Relaxed crystal structures

Ca3Zr2O7 (Cmcm), relaxed in PBE0:
{"group": "Cmcm", "cell": {"a": 19.839, "b": 5.737, "c": 5.736}, "sites": [["Ca", "4c", 0, 0.2222, 0.25], ["Ca", "8g", 0.1924, 0.2436, 0.25], ["Zr", "8g", 0.1014, 0.7453, 0.25], ["O", "4c", 0, 0.6317, 0.25], ["O", "8e", 0.0766, 0, 0], ["O", "8e", 0.3731, 0, 0], ["O", "8g", 0.2005, 0.852, 0.25]]}

Ca5Ga6O14 (Cmc21), relaxed in PBE0:
{"group": "Cmc2_1", "cell": {"a": 11.52, "b": 11.289, "c": 10.492}, "sites": [["Ca", "4a", 0, 0.0271, 0], ["Ca", "8b", 0.1429, 0.3151, 0.0454], ["Ca", "8b", 0.1585, 0.4006, 0.4983], ["Ga", "4a", 0, 0.2, 0.3045], ["Ga", "4a", 0, 0.4995, 0.2815], ["Ga", "8b", 0.1437, 0.1454, 0.7373], ["Ga", "8b", 0.2446, 0.0967, 0.2691], ["O", "4a", 0, 0.1129, 0.6736], ["O", "4a", 0, 0.2017, 0.1313], ["O", "4a", 0, 0.3533, 0.3681], ["O", "4a", 0, 0.4894, 0.1103], ["O", "8b", 0.1248, 0.1239, 0.3773], ["O", "8b", 0.1264, 0.4344, 0.8673], ["O", "8b", 0.1612, 0.1495, 0.9095], ["O", "8b", 0.2134, 0.2784, 0.6631], ["O", "8b", 0.235, 0.0286, 0.6555]]}

CaNb2O4 (Pbcm), relaxed in PBE0:
{"group": "Pbcm", "cell": {"a": 5.037, "b": 11.882, "c": 5.821}, "sites": [["Ca", "4d", 0.1929, 0.0038, 0.25], ["Nb", "4c", 0.344, 0.25, 0], ["Nb", "4d", 0.1595, 0.7465, 0.25], ["O", "4d", 0.4859, 0.8558, 0.25], ["O", "4d", 0.4941, 0.6409, 0.25], ["O", "8e", 0.0076, 0.1386, 0.5041]]}

CaNb2O4 (Pbcm), relaxed in PBE0:
{"group": "Pbcm", "cell": {"a": 5.822, "b": 5.066, "c": 11.84}, "sites": [["Ca", "4c", 0.1879, 0.25, 0], ["Nb", "4d", 0.127, 0.6012, 0.25], ["Nb", "4d", 0.6246, 0.5973, 0.25], ["O", "8e", 0.1182, 0.9337, 0.1378], ["O", "8e", 0.6228, 0.9316, 0.1433]]}

Ca2GeO4 (Pnma), relaxed in PBE0:
{"group": "Pnma", "cell": {"a": 11.425, "b": 6.782, "c": 5.24}, "sites": [["Ca", "4a", 0, 0, 0], ["Ca", "4c", 0.2205, 0.25, 0.4933], ["Ge", "4c", 0.4044, 0.25, 0.9304], ["O", "4c", 0.0458, 0.25, 0.7123], ["O", "4c", 0.4073, 0.25, 0.2627], ["O", "8d", 0.1628, 0.5443, 0.2846]]}

Ca2SnO4 (Pbam), relaxed in PBE0:
{"group": "Pbam", "cell": {"a": 5.737, "b": 9.736, "c": 3.26}, "sites": [["Ca", "4g", 0.0697, 0.3184, 0], ["Sn", "2b", 0, 0, 0.5], ["O", "4g", 0.2266, 0.0477, 0], ["O", "4h", 0.1355, 0.8082, 0.5]]}

CaAs2O6 (P-31m), relaxed in PBE0:
{"group": "P-31m", "cell": {"a": 4.827, "c": 5.111}, "sites": [["Ca", "1a", 0, 0, 0], ["As", "2d", "1/3", "2/3", 0.5], ["O", "6k", 0.3773, 0, 0.3002]]}
